Relaxed crystal structures

PtHfTeSe6 (P-31c), relaxed in r2SCAN+rVV10:
{"group": "P-31c", "cell": {"a": 6.584, "c": 12.106}, "sites": [["Pt", "2c", "1/3", "2/3", 0.25], ["Hf", "2d", "2/3", "1/3", 0.25], ["Te", "2a", 0, 0, 0.25], ["Se", "12i", 0.0184, 0.3629, 0.1252]]}

PtHfTeSe6 (P3m1), relaxed in r2SCAN+rVV10:
{"group": "P3m1", "cell": {"a": 3.789, "c": 17.889}, "sites": [["Pt", "1a", 0, 0, 0], ["Hf", "1a", 0, 0, 0.3229], ["Te", "1a", 0, 0, 0.6757], ["Se", "1b", "1/3", "2/3", 0.0708], ["Se", "1c", "2/3", "1/3", 0.9291], ["Se", "1b", "1/3", "2/3", 0.4092], ["Se", "1c", "2/3", "1/3", 0.2366], ["Se", "1b", "1/3", "2/3", 0.7723], ["Se", "1c", "2/3", "1/3", 0.5796]]}

PtHfTeSe6 (P2/m), relaxed in r2SCAN+rVV10:
{"group": "P2/m", "cell": {"a": 6.66, "b": 3.788, "c": 17.724, "beta": 90.42}, "sites": [["Pt", "1a", 0, 0, 0], ["Pt", "1e", 0.5, 0.5, 0], ["Se", "2m", 0.3333, 0, 0.0706], ["Se", "2n", 0.8335, 0.5, 0.0708], ["Hf", "2m", 0.0001, 0, 0.3239], ["Te", "2n", 0.4996, 0.5, 0.3238], ["Se", "2m", 0.32, 0, 0.4153], ["Se", "2n", 0.8427, 0.5, 0.4127], ["Se", "2m", 0.6804, 0, 0.232], ["Se", "2n", 0.1567, 0.5, 0.2353]]}

PtHfTeSe6 (P3m1), relaxed in r2SCAN+rVV10:
{"group": "P3m1", "cell": {"a": 3.797, "c": 140.522}, "sites": [["Pt", "1a", 0, 0, 0], ["Pt", "1a", 0, 0, 0.0359], ["Pt", "1a", 0, 0, 0.0718], ["Pt", "1a", 0, 0, 0.1076], ["Pt", "1a", 0, 0, 0.1434], ["Pt", "1a", 0, 0, 0.1792], ["Pt", "1a", 0, 0, 0.215], ["Pt", "1a", 0, 0, 0.251], ["Hf", "1a", 0, 0, 0.292], ["Hf", "1a", 0, 0, 0.3359], ["Hf", "1a", 0, 0, 0.3798], ["Hf", "1a", 0, 0, 0.4237], ["Hf", "1a", 0, 0, 0.4676], ["Hf", "1a", 0, 0, 0.5115], ["Hf", "1a", 0, 0, 0.5555], ["Hf", "1a", 0, 0, 0.5994], ["Te", "1a", 0, 0, 0.6442], ["Te", "1a", 0, 0, 0.6892], ["Te", "1a", 0, 0, 0.7342], ["Te", "1a", 0, 0, 0.7791], ["Te", "1a", 0, 0, 0.8241], ["Te", "1a", 0, 0, 0.8691], ["Te", "1a", 0, 0, 0.914], ["Te", "1a", 0, 0, 0.959], ["Se", "1b", "1/3", "2/3", 0.0089], ["Se", "1b", "1/3", "2/3", 0.0449], ["Se", "1b", "1/3", "2/3", 0.0808], ["Se", "1b", "1/3", "2/3", 0.1166], ["Se", "1b", "1/3", "2/3", 0.1524], ["Se", "1b", "1/3", "2/3", 0.1882], ["Se", "1b", "1/3", "2/3", 0.224], ["Se", "1b", "1/3", "2/3", 0.26], ["Se", "1c", "2/3", "1/3", 0.9909], ["Se", "1c", "2/3", "1/3", 0.0269], ["Se", "1c", "2/3", "1/3", 0.0628], ["Se", "1c", "2/3", "1/3", 0.0986], ["Se", "1c", "2/3", "1/3", 0.1344], ["Se", "1c", "2/3", "1/3", 0.1702], ["Se", "1c", "2/3", "1/3", 0.2061], ["Se", "1c", "2/3", "1/3", 0.2421], ["Se", "1b", "1/3", "2/3", 0.303], ["Se", "1b", "1/3", "2/3", 0.3469], ["Se", "1b", "1/3", "2/3", 0.3908], ["Se", "1b", "1/3", "2/3", 0.4347], ["Se", "1b", "1/3", "2/3", 0.4786], ["Se", "1b", "1/3", "2/3", 0.5225], ["Se", "1b", "1/3", "2/3", 0.5664], ["Se", "1b", "1/3", "2/3", 0.6103], ["Se", "1c", "2/3", "1/3", 0.281], ["Se", "1c", "2/3", "1/3", 0.3249], ["Se", "1c", "2/3", "1/3", 0.3689], ["Se", "1c", "2/3", "1/3", 0.4128], ["Se", "1c", "2/3", "1/3", 0.4567], ["Se", "1c", "2/3", "1/3", 0.5006], ["Se", "1c", "2/3", "1/3", 0.5445], ["Se", "1c", "2/3", "1/3", 0.5884], ["Se", "1b", "1/3", "2/3", 0.6565], ["Se", "1b", "1/3", "2/3", 0.7015], ["Se", "1b", "1/3", "2/3", 0.7465], ["Se", "1b", "1/3", "2/3", 0.7914], ["Se", "1b", "1/3", "2/3", 0.8364], ["Se", "1b", "1/3", "2/3", 0.8813], ["Se", "1b", "1/3", "2/3", 0.9263], ["Se", "1b", "1/3", "2/3", 0.9712], ["Se", "1c", "2/3", "1/3", 0.632], ["Se", "1c", "2/3", "1/3", 0.6769], ["Se", "1c", "2/3", "1/3", 0.7219], ["Se", "1c", "2/3", "1/3", 0.7669], ["Se", "1c", "2/3", "1/3", 0.8118], ["Se", "1c", "2/3", "1/3", 0.8568], ["Se", "1c", "2/3", "1/3", 0.9017], ["Se", "1c", "2/3", "1/3", 0.9467]]}

PtHfTeSe6 (P1), relaxed in r2SCAN+rVV10:
{"group": "P1", "cell": {"a": 6.497, "b": 7.412, "c": 20.382, "alpha": 93.62, "beta": 82.19, "gamma": 89.26}, "sites": [["Pt", "1a", 0, 0, 0], ["Pt", "1a", -0.0009, 0.4997, 0.0011], ["Pt", "1a", 0.5001, 0.2506, 0.0002], ["Pt", "1a", 0.4993, 0.751, 0.0004], ["Hf", "1a", -0.1295, 0.0565, 0.2915], ["Hf", "1a", -0.1291, 0.558, 0.2911], ["Hf", "1a", 0.37, 0.3063, 0.2917], ["Hf", "1a", 0.3704, 0.807, 0.292], ["Se", "1a", 0.3037, 0.0141, 0.0647], ["Se", "1a", 0.3053, 0.5131, 0.0649], ["Se", "1a", 0.8042, 0.2611, 0.0649], ["Se", "1a", 0.8034, 0.7638, 0.0648], ["Se", "1a", 0.6964, -0.0118, 0.9349], ["Se", "1a", 0.695, 0.4895, 0.9362], ["Se", "1a", 0.1959, 0.2383, 0.9358], ["Se", "1a", 0.194, 0.7349, 0.9361], ["Se", "1a", 0.1683, 0.0715, 0.3702], ["Se", "1a", 0.169, 0.5709, 0.3699], ["Se", "1a", 0.6712, 0.3232, 0.3689], ["Se", "1a", 0.6687, 0.8224, 0.3694], ["Se", "1a", 0.5707, 0.0423, 0.2139], ["Se", "1a", 0.5705, 0.5421, 0.2139], ["Se", "1a", 0.0717, 0.2924, 0.2137], ["Se", "1a", 0.0722, 0.7926, 0.2135], ["Te", "1a", -0.0694, 0.126, 0.5742], ["Te", "1a", 0.4219, 0.5693, 0.5528], ["Se", "1a", 0.2914, 0.0807, 0.6104], ["Se", "1a", 0.7593, 0.6278, 0.601], ["Se", "1a", -0.0786, 0.8124, 0.5186], ["Se", "1a", 0.4729, 0.2316, 0.5207], ["Te", "1a", 0.6433, 0.3271, 0.7589], ["Te", "1a", 0.1115, 0.8017, 0.7445], ["Se", "1a", 0.0096, 0.3122, 0.7908], ["Se", "1a", 0.4401, 0.8541, 0.7976], ["Se", "1a", 0.6447, 0.0023, 0.7105], ["Se", "1a", 0.1785, 0.4706, 0.7002]]}

PtHfTeSe6 (P1), relaxed in r2SCAN+rVV10:
{"group": "P1", "cell": {"a": 6.518, "b": 7.434, "c": 39.062, "alpha": 87.38, "beta": 90.3, "gamma": 89.2}, "sites": [["Pt", "1a", 0, 0, 0], ["Pt", "1a", -0.0005, 0.4992, 0.0005], ["Pt", "1a", 0.5003, 0.2506, 0.0002], ["Pt", "1a", 0.4996, 0.7507, 0.0004], ["Pt", "1a", -0.0014, 0.9747, 0.1337], ["Pt", "1a", -0.0013, 0.4747, 0.1338], ["Pt", "1a", 0.4986, 0.2246, 0.1338], ["Pt", "1a", 0.4986, 0.7246, 0.1338], ["Hf", "1a", -0.0013, 0.9438, 0.2837], ["Hf", "1a", -0.0013, 0.4438, 0.2837], ["Hf", "1a", 0.4987, 0.1938, 0.2837], ["Hf", "1a", 0.4987, 0.6938, 0.2837], ["Hf", "1a", 0.0007, 0.9088, 0.4429], ["Hf", "1a", 0.0008, 0.4107, 0.4427], ["Hf", "1a", 0.5001, 0.1587, 0.443], ["Hf", "1a", 0.5008, 0.6591, 0.4432], ["Se", "1a", 0.3325, 0.995, 0.0331], ["Se", "1a", 0.3339, 0.4934, 0.0332], ["Se", "1a", 0.8335, 0.2417, 0.0332], ["Se", "1a", 0.8328, 0.7442, 0.0331], ["Se", "1a", 0.6671, 0.0077, 0.9664], ["Se", "1a", 0.6659, 0.5091, 0.967], ["Se", "1a", 0.1679, 0.2576, 0.9668], ["Se", "1a", 0.1658, 0.7538, 0.9671], ["Se", "1a", 0.3319, 0.9679, 0.167], ["Se", "1a", 0.3318, 0.4678, 0.1671], ["Se", "1a", 0.832, 0.2179, 0.1671], ["Se", "1a", 0.8318, 0.7181, 0.1671], ["Se", "1a", 0.6652, 0.9812, 0.1008], ["Se", "1a", 0.6655, 0.4813, 0.1008], ["Se", "1a", 0.1654, 0.2316, 0.1008], ["Se", "1a", 0.1654, 0.7314, 0.1008], ["Se", "1a", 0.3325, 0.9353, 0.3238], ["Se", "1a", 0.3325, 0.4353, 0.3238], ["Se", "1a", 0.8324, 0.1853, 0.3238], ["Se", "1a", 0.8324, 0.6852, 0.3238], ["Se", "1a", 0.665, 0.9526, 0.2436], ["Se", "1a", 0.665, 0.4526, 0.2436], ["Se", "1a", 0.1649, 0.2026, 0.2436], ["Se", "1a", 0.1649, 0.7026, 0.2436], ["Se", "1a", 0.3336, 0.9001, 0.4834], ["Se", "1a", 0.3342, 0.3996, 0.4833], ["Se", "1a", 0.8361, 0.1522, 0.4828], ["Se", "1a", 0.8336, 0.6513, 0.4831], ["Se", "1a", 0.6663, 0.918, 0.403], ["Se", "1a", 0.6661, 0.4177, 0.403], ["Se", "1a", 0.1671, 0.1681, 0.4029], ["Se", "1a", 0.1676, 0.6683, 0.4028], ["Te", "1a", 0.1845, 0.9025, 0.5884], ["Te", "1a", 0.6696, 0.357, 0.5773], ["Se", "1a", 0.5597, 0.8579, 0.6081], ["Se", "1a", 0.0319, 0.3945, 0.6011], ["Se", "1a", 0.1598, 0.6061, 0.5594], ["Se", "1a", 0.7003, 0.0302, 0.561], ["Te", "1a", 0.9537, 0.0416, 0.6798], ["Te", "1a", 0.457, 0.548, 0.6794], ["Se", "1a", 0.3233, 0.0435, 0.7015], ["Se", "1a", 0.8264, 0.5307, 0.7022], ["Se", "1a", 0.9734, 0.7217, 0.6577], ["Se", "1a", 0.4584, 0.233, 0.6557], ["Te", "1a", 0.7309, 0.2054, 0.775], ["Te", "1a", 0.2351, 0.7103, 0.7769], ["Se", "1a", 0.1, 0.1994, 0.7977], ["Se", "1a", 0.6038, 0.7013, 0.7998], ["Se", "1a", 0.7437, 0.885, 0.7536], ["Se", "1a", 0.2424, 0.3939, 0.7535], ["Te", "1a", 0.5271, 0.3836, 0.8754], ["Te", "1a", -0.0091, 0.8614, 0.8701], ["Se", "1a", 0.9043, 0.3526, 0.8934], ["Se", "1a", 0.344, 0.9052, 0.8961], ["Se", "1a", 0.5022, 0.0764, 0.85], ["Se", "1a", 0.043, 0.5434, 0.8481]]}

PtHfTeSe6 (P2/m), relaxed in r2SCAN+rVV10:
{"group": "P2/m", "cell": {"a": 12.965, "b": 3.714, "c": 20.289, "beta": 95.88}, "sites": [["Pt", "1a", 0, 0, 0], ["Pt", "1d", 0.5, 0, 0], ["Pt", "2n", 0.2493, 0.5, 0.0011], ["Se", "2m", 0.1756, 0, 0.0659], ["Se", "2m", 0.6779, 0, 0.0629], ["Se", "2n", 0.4261, 0.5, 0.0648], ["Se", "2n", 0.927, 0.5, 0.0643], ["Hf", "2n", 0.2241, 0.5, 0.3719], ["Se", "2m", 0.1448, 0, 0.4504], ["Se", "2m", 0.3285, 0, 0.4505], ["Se", "2m", 0.2277, 0, 0.2715], ["Se", "2n", 0.0283, 0.5, 0.3007], ["Te", "2n", 0.4064, 0.5, 0.3018], ["Hf", "2m", 0.711, 0, 0.2898], ["Se", "2n", 0.6076, 0.5, 0.2106], ["Se", "2n", 0.7912, 0.5, 0.212], ["Se", "2n", 0.7473, 0.5, 0.3893], ["Se", "2m", 0.5365, 0, 0.3593], ["Te", "2m", 0.9169, 0, 0.3582]]}

HfTeSe4 (Cmc21), relaxed in r2SCAN+rVV10:
{"group": "Cmc2_1", "cell": {"a": 3.733, "b": 13.685, "c": 13.024}, "sites": [["Hf", "4a", 0, 0.3142, 0.25], ["Se", "4a", 0, 0.9311, 0.1602], ["Se", "4a", 0, 0.9285, 0.3427], ["Se", "4a", 0, 0.6677, 0.2674], ["Se", "4a", 0, 0.2104, 0.0651], ["Te", "4a", 0, 0.2085, 0.4429]]}

PtHfTeSe6 (P1), relaxed in r2SCAN+rVV10:
{"group": "P1", "cell": {"a": 11.159, "b": 7.333, "c": 20.267, "alpha": 95.69, "beta": 91.78, "gamma": 60.63}, "sites": [["Pt", "1a", 0, 0, 0], ["Pt", "1a", 0.3346, -0.0012, -0.0004], ["Pt", "1a", 0.6671, 0.0006, -0.0009], ["Pt", "1a", 0.0009, 0.499, -0.0007], ["Pt", "1a", 0.3337, 0.5002, 0.0013], ["Pt", "1a", 0.6672, 0.5004, -0.0014], ["Hf", "1a", -0.006, 0.0864, 0.2913], ["Hf", "1a", 0.3266, 0.0871, 0.2926], ["Hf", "1a", 0.6602, 0.0858, 0.2926], ["Hf", "1a", -0.0069, 0.5867, 0.2915], ["Hf", "1a", 0.3275, 0.586, 0.2929], ["Hf", "1a", 0.66, 0.5862, 0.2918], ["Se", "1a", 0.111, 0.1848, 0.0647], ["Se", "1a", 0.4447, 0.1835, 0.0649], ["Se", "1a", 0.7758, 0.1875, 0.0642], ["Se", "1a", 0.1082, 0.6865, 0.0655], ["Se", "1a", 0.4453, 0.6853, 0.0649], ["Se", "1a", 0.7771, 0.6858, 0.0637], ["Se", "1a", 0.2254, 0.3138, 0.9349], ["Se", "1a", 0.5542, 0.3179, 0.9348], ["Se", "1a", 0.8921, 0.3119, 0.9334], ["Se", "1a", 0.2238, 0.8123, 0.9358], ["Se", "1a", 0.5576, 0.815, 0.9333], ["Se", "1a", 0.8913, 0.8136, 0.9341], ["Se", "1a", 0.1008, 0.2782, 0.3701], ["Se", "1a", 0.436, 0.2759, 0.3717], ["Se", "1a", 0.7704, 0.2749, 0.3701], ["Se", "1a", 0.1022, 0.7773, 0.3704], ["Se", "1a", 0.4362, 0.7761, 0.371], ["Se", "1a", 0.7691, 0.7748, 0.3703], ["Se", "1a", 0.2187, 0.3963, 0.2141], ["Se", "1a", 0.5509, 0.3955, 0.2142], ["Se", "1a", 0.8842, 0.3967, 0.2132], ["Se", "1a", 0.219, 0.8953, 0.214], ["Se", "1a", 0.5507, 0.8969, 0.2141], ["Se", "1a", 0.884, 0.8969, 0.2136], ["Te", "1a", 0.9461, 0.1602, 0.5604], ["Te", "1a", 0.2766, 0.4967, 0.5646], ["Te", "1a", 0.6116, 0.8312, 0.5629], ["Se", "1a", 0.1905, 0.0404, 0.607], ["Se", "1a", 0.5215, 0.3804, 0.6091], ["Se", "1a", 0.861, 0.704, 0.6044], ["Se", "1a", 0.9474, 0.8166, 0.5187], ["Se", "1a", 0.2842, 0.1483, 0.5231], ["Se", "1a", 0.6079, 0.4912, 0.5225], ["Te", "1a", 0.7968, 0.505, 0.746], ["Te", "1a", 0.1302, 0.8422, 0.7492], ["Te", "1a", 0.4697, 0.1747, 0.7513], ["Se", "1a", 1.0396, 0.3902, 0.7907], ["Se", "1a", 0.3726, 0.7424, 0.7928], ["Se", "1a", 0.7214, 0.0425, 0.7865], ["Se", "1a", 0.8104, 0.1502, 0.7003], ["Se", "1a", 0.1421, 0.4857, 0.7069], ["Se", "1a", 0.4711, 0.8315, 0.7049]]}

Se (P-3m1), relaxed in r2SCAN+rVV10:
{"group": "P-3m1", "cell": {"a": 3.722, "c": 5.979}, "sites": [["Se", "1a", 0, 0, 0], ["Se", "2d", "1/3", "2/3", 0.2625]]}

PtHfTeSe6 (P21/m), relaxed in r2SCAN+rVV10:
{"group": "P2_1/m", "cell": {"a": 9.915, "b": 3.719, "c": 12.283, "beta": 82.02}, "sites": [["Hf", "2e", 0.289, 0.75, 0.3094], ["Se", "2e", 0.1421, 0.25, 0.4377], ["Se", "2e", 0.3793, 0.25, 0.4457], ["Se", "2e", 0.3609, 0.25, 0.1494], ["Te", "2e", 0.5758, 0.75, 0.2024], ["Se", "2e", 0.7373, 0.25, 0.2795], ["Se", "2e", 0.0285, 0.75, 0.2426], ["Pt", "2e", 0.9451, 0.25, 0.1303], ["Se", "2e", 0.861, 0.75, 0.02]]}

PtHfTeSe6 (Pm), relaxed in r2SCAN+rVV10:
{"group": "Pm", "cell": {"a": 27.398, "b": 3.79, "c": 18.251, "beta": 72.61}, "sites": [["Pt", "1a", 0.57, 0, 0.1433], ["Pt", "1b", 0.6904, 0.5, 0.1113], ["Pt", "1a", 0.8119, 0, 0.0714], ["Pt", "1b", 0.9335, 0.5, 0.0277], ["Pt", "1a", 0.0551, 0, 0.9815], ["Pt", "1b", 0.1767, 0.5, 0.9336], ["Pt", "1a", 0.2981, 0, 0.887], ["Pt", "1b", 0.4188, 0.5, 0.8455], ["Hf", "1a", 0.529, 0, 0.8175], ["Hf", "1b", 0.6547, 0.5, 0.7838], ["Hf", "1a", 0.7799, 0, 0.7454], ["Hf", "1b", 0.9054, 0.5, 0.7029], ["Hf", "1a", 0.0309, 0, 0.6577], ["Hf", "1b", 0.1563, 0.5, 0.6115], ["Hf", "1a", 0.2814, 0, 0.5657], ["Hf", "1b", 0.4057, 0.5, 0.5213], ["Te", "1a", 0.5366, 0, 0.4776], ["Te", "1b", 0.6672, 0.5, 0.4347], ["Te", "1a", 0.7963, 0, 0.3936], ["Te", "1b", 0.9253, 0.5, 0.3503], ["Te", "1a", 0.0545, 0, 0.3026], ["Te", "1b", 0.1841, 0.5, 0.2559], ["Te", "1a", 0.3144, 0, 0.2062], ["Te", "1b", 0.4439, 0.5, 0.1712], ["Se", "1b", 0.5247, 0.5, 0.23], ["Se", "1a", 0.6445, 0, 0.1963], ["Se", "1b", 0.7679, 0.5, 0.1576], ["Se", "1a", 0.8906, 0, 0.1145], ["Se", "1b", 0.013, 0.5, 0.0689], ["Se", "1a", 0.1351, 0, 0.0213], ["Se", "1b", 0.2561, 0.5, 0.9742], ["Se", "1a", 0.3757, 0, 0.9314], ["Se", "1b", 0.6155, 0.5, 0.0601], ["Se", "1a", 0.7345, 0, 0.0257], ["Se", "1b", 0.8549, 0.5, 0.9848], ["Se", "1a", 0.9757, 0, 0.9404], ["Se", "1b", 0.0968, 0.5, 0.8937], ["Se", "1a", 0.2186, 0, 0.8457], ["Se", "1b", 0.3413, 0.5, 0.8002], ["Se", "1a", 0.4563, 0, 0.7514], ["Se", "1b", 0.4862, 0.5, 0.9172], ["Se", "1a", 0.6084, 0, 0.8815], ["Se", "1b", 0.7336, 0.5, 0.8448], ["Se", "1a", 0.8597, 0, 0.8034], ["Se", "1b", -0.0144, 0.5, 0.7588], ["Se", "1a", 0.111, 0, 0.7129], ["Se", "1b", 0.2357, 0.5, 0.6672], ["Se", "1a", 0.3596, 0, 0.623], ["Se", "1b", 0.5799, 0.5, 0.7195], ["Se", "1a", 0.7035, 0, 0.6839], ["Se", "1b", 0.8269, 0.5, 0.6448], ["Se", "1a", 0.9511, 0, 0.6017], ["Se", "1b", 0.0759, 0.5, 0.5563], ["Se", "1a", 0.2008, 0, 0.5103], ["Se", "1b", 0.3256, 0.5, 0.4648], ["Se", "1a", 0.4506, 0, 0.421], ["Se", "1b", 0.4824, 0.5, 0.5839], ["Se", "1a", 0.6148, 0, 0.5432], ["Se", "1b", 0.7443, 0.5, 0.5032], ["Se", "1a", 0.8744, 0, 0.4606], ["Se", "1b", 0.0049, 0.5, 0.414], ["Se", "1a", 0.1346, 0, 0.3664], ["Se", "1b", 0.2642, 0.5, 0.3176], ["Se", "1a", 0.3927, 0, 0.2792], ["Se", "1b", 0.5854, 0.5, 0.3689], ["Se", "1a", 0.7155, 0, 0.3256], ["Se", "1b", 0.8437, 0.5, 0.2841], ["Se", "1a", 0.9715, 0, 0.2398], ["Se", "1b", 0.1003, 0.5, 0.1922], ["Se", "1a", 0.2308, 0, 0.1452], ["Se", "1b", 0.3618, 0.5, 0.0973], ["Se", "1a", 0.5038, 0, 0.0737]]}

PtHfTeSe6 (P2/m), relaxed in r2SCAN+rVV10:
{"group": "P2/m", "cell": {"a": 6.397, "b": 3.788, "c": 18.235, "beta": 88.57}, "sites": [["Te", "1a", 0, 0, 0], ["Te", "1e", 0.5, 0.5, 0], ["Se", "2m", 0.3311, 0, 0.0962], ["Se", "2n", 0.8288, 0.5, 0.0951], ["Pt", "2m", 0.0187, 0, 0.3374], ["Hf", "2n", 0.4712, 0.5, 0.3423], ["Se", "2m", 0.324, 0, 0.4307], ["Se", "2n", 0.8566, 0.5, 0.4103], ["Se", "2m", 0.6869, 0, 0.2641], ["Se", "2n", 0.1604, 0.5, 0.2537]]}

PtHfTeSe6 (P2/m), relaxed in r2SCAN+rVV10:
{"group": "P2/m", "cell": {"a": 6.527, "b": 3.785, "c": 18.156, "beta": 89.97}, "sites": [["Hf", "1a", 0, 0, 0], ["Hf", "1e", 0.5, 0.5, 0], ["Se", "2m", 0.3339, 0, 0.0859], ["Se", "2n", 0.8332, 0.5, 0.0847], ["Pt", "2m", -0.0026, 0, 0.3379], ["Te", "2n", 0.4967, 0.5, 0.338], ["Se", "2m", 0.3012, 0, 0.4261], ["Se", "2n", 0.8622, 0.5, 0.417], ["Se", "2m", 0.6933, 0, 0.2512], ["Se", "2n", 0.1332, 0.5, 0.2581]]}

PtHfTeSe6 (P21/m), relaxed in r2SCAN+rVV10:
{"group": "P2_1/m", "cell": {"a": 27.242, "b": 3.787, "c": 18.015, "beta": 75.39}, "sites": [["Pt", "2e", 0.0606, 0.25, 0.9768], ["Pt", "2e", 0.182, 0.75, 0.9307], ["Pt", "2e", 0.3029, 0.25, 0.8867], ["Pt", "2e", 0.4229, 0.75, 0.8509], ["Te", "2e", 0.5482, 0.25, 0.8229], ["Te", "2e", 0.6769, 0.75, 0.7911], ["Te", "2e", 0.8065, 0.25, 0.7454], ["Te", "2e", 0.9371, 0.75, 0.6985], ["Hf", "2e", 0.0663, 0.25, 0.6488], ["Hf", "2e", 0.1892, 0.75, 0.6043], ["Hf", "2e", 0.3132, 0.25, 0.5622], ["Hf", "2e", 0.4377, 0.75, 0.5206], ["Se", "2e", 0.0209, 0.75, 0.0639], ["Se", "2e", 0.1422, 0.25, 0.0177], ["Se", "2e", 0.2628, 0.75, 0.973], ["Se", "2e", 0.3812, 0.25, 0.9346], ["Se", "2e", 0.1008, 0.75, 0.8896], ["Se", "2e", 0.2225, 0.25, 0.8436], ["Se", "2e", 0.3453, 0.75, 0.8006], ["Se", "2e", 0.465, 0.25, 0.7639], ["Se", "2e", 0.4918, 0.75, 0.921], ["Se", "2e", 0.6315, 0.25, 0.899], ["Se", "2e", 0.7619, 0.75, 0.8551], ["Se", "2e", 0.8933, 0.25, 0.8078], ["Se", "2e", 0.5968, 0.75, 0.7158], ["Se", "2e", 0.7253, 0.25, 0.6807], ["Se", "2e", 0.8543, 0.75, 0.6361], ["Se", "2e", 0.9863, 0.25, 0.5897], ["Se", "2e", 0.0269, 0.75, 0.7504], ["Se", "2e", 0.1492, 0.25, 0.7051], ["Se", "2e", 0.2715, 0.75, 0.6624], ["Se", "2e", 0.3949, 0.25, 0.6206], ["Se", "2e", 0.1094, 0.75, 0.5466], ["Se", "2e", 0.2333, 0.25, 0.5033], ["Se", "2e", 0.3572, 0.75, 0.4618], ["Se", "2e", 0.4813, 0.25, 0.4203]]}

PtHfTeSe6 (P3m1), relaxed in r2SCAN:
{"group": "P3m1", "cell": {"a": 3.803, "c": 18.761}, "sites": [["Pt", "1a", 0, 0, 0], ["Hf", "1a", 0, 0, 0.3239], ["Te", "1a", 0, 0, 0.6745], ["Se", "1b", "1/3", "2/3", 0.0675], ["Se", "1c", "2/3", "1/3", 0.9325], ["Se", "1b", "1/3", "2/3", 0.4061], ["Se", "1c", "2/3", "1/3", 0.2418], ["Se", "1b", "1/3", "2/3", 0.7664], ["Se", "1c", "2/3", "1/3", 0.583]]}

PtHfTeSe6 (P1), relaxed in r2SCAN:
{"group": "P1", "cell": {"a": 6.524, "b": 7.465, "c": 21.496, "alpha": 93.73, "beta": 82.33, "gamma": 89.35}, "sites": [["Pt", "1a", 0, 0, 0], ["Pt", "1a", -0.0005, 0.4998, 0.0005], ["Pt", "1a", 0.5, 0.2503, 0.0001], ["Pt", "1a", 0.4997, 0.7504, 0.0001], ["Hf", "1a", -0.1315, 0.0594, 0.2898], ["Hf", "1a", -0.1314, 0.5603, 0.2895], ["Hf", "1a", 0.3681, 0.3093, 0.2899], ["Hf", "1a", 0.3686, 0.8098, 0.29], ["Se", "1a", 0.3053, 0.0132, 0.0609], ["Se", "1a", 0.3061, 0.5129, 0.0609], ["Se", "1a", 0.8055, 0.2618, 0.061], ["Se", "1a", 0.8048, 0.7632, 0.061], ["Se", "1a", 0.695, -0.012, 0.9389], ["Se", "1a", 0.6942, 0.4882, 0.9394], ["Se", "1a", 0.1944, 0.2379, 0.9393], ["Se", "1a", 0.1936, 0.7362, 0.9393], ["Se", "1a", 0.168, 0.0744, 0.3638], ["Se", "1a", 0.1684, 0.5742, 0.3635], ["Se", "1a", 0.6693, 0.3253, 0.3632], ["Se", "1a", 0.6684, 0.8248, 0.3634], ["Se", "1a", 0.5679, 0.045, 0.2164], ["Se", "1a", 0.5677, 0.5448, 0.2164], ["Se", "1a", 0.0683, 0.295, 0.2163], ["Se", "1a", 0.0687, 0.7951, 0.2162], ["Te", "1a", -0.0613, 0.1115, 0.5726], ["Te", "1a", 0.4245, 0.5618, 0.5528], ["Se", "1a", 0.3023, 0.0788, 0.6037], ["Se", "1a", 0.7605, 0.6236, 0.5972], ["Se", "1a", -0.079, 0.8041, 0.5182], ["Se", "1a", 0.477, 0.2299, 0.5187], ["Te", "1a", 0.6544, 0.3202, 0.7588], ["Te", "1a", 0.1234, 0.798, 0.7445], ["Se", "1a", 0.0187, 0.315, 0.7892], ["Se", "1a", 0.448, 0.8522, 0.7955], ["Se", "1a", 0.6477, -0.0004, 0.713], ["Se", "1a", 0.1837, 0.4703, 0.7033]]}

PtHfTeSe6 (P-3m1), relaxed in r2SCAN+rVV10:
{"group": "P-3m1", "cell": {"a": 3.797, "c": 70.43}, "sites": [["Pt", "2c", 0, 0, 0.0358], ["Pt", "2c", 0, 0, 0.1075], ["Hf", "2c", 0, 0, 0.3686], ["Hf", "2c", 0, 0, 0.4562], ["Te", "2c", 0, 0, 0.1894], ["Te", "2c", 0, 0, 0.2791], ["Se", "2d", "1/3", "2/3", 0.0179], ["Se", "2d", "1/3", "2/3", 0.0897], ["Se", "2d", "1/3", "2/3", 0.1648], ["Se", "2d", "1/3", "2/3", 0.2546], ["Se", "2d", "1/3", "2/3", 0.3467], ["Se", "2d", "1/3", "2/3", 0.4343], ["Se", "2d", "1/3", "2/3", 0.522], ["Se", "2d", "1/3", "2/3", 0.6096], ["Se", "2d", "1/3", "2/3", 0.6965], ["Se", "2d", "1/3", "2/3", 0.7862], ["Se", "2d", "1/3", "2/3", 0.8744], ["Se", "2d", "1/3", "2/3", 0.9463]]}
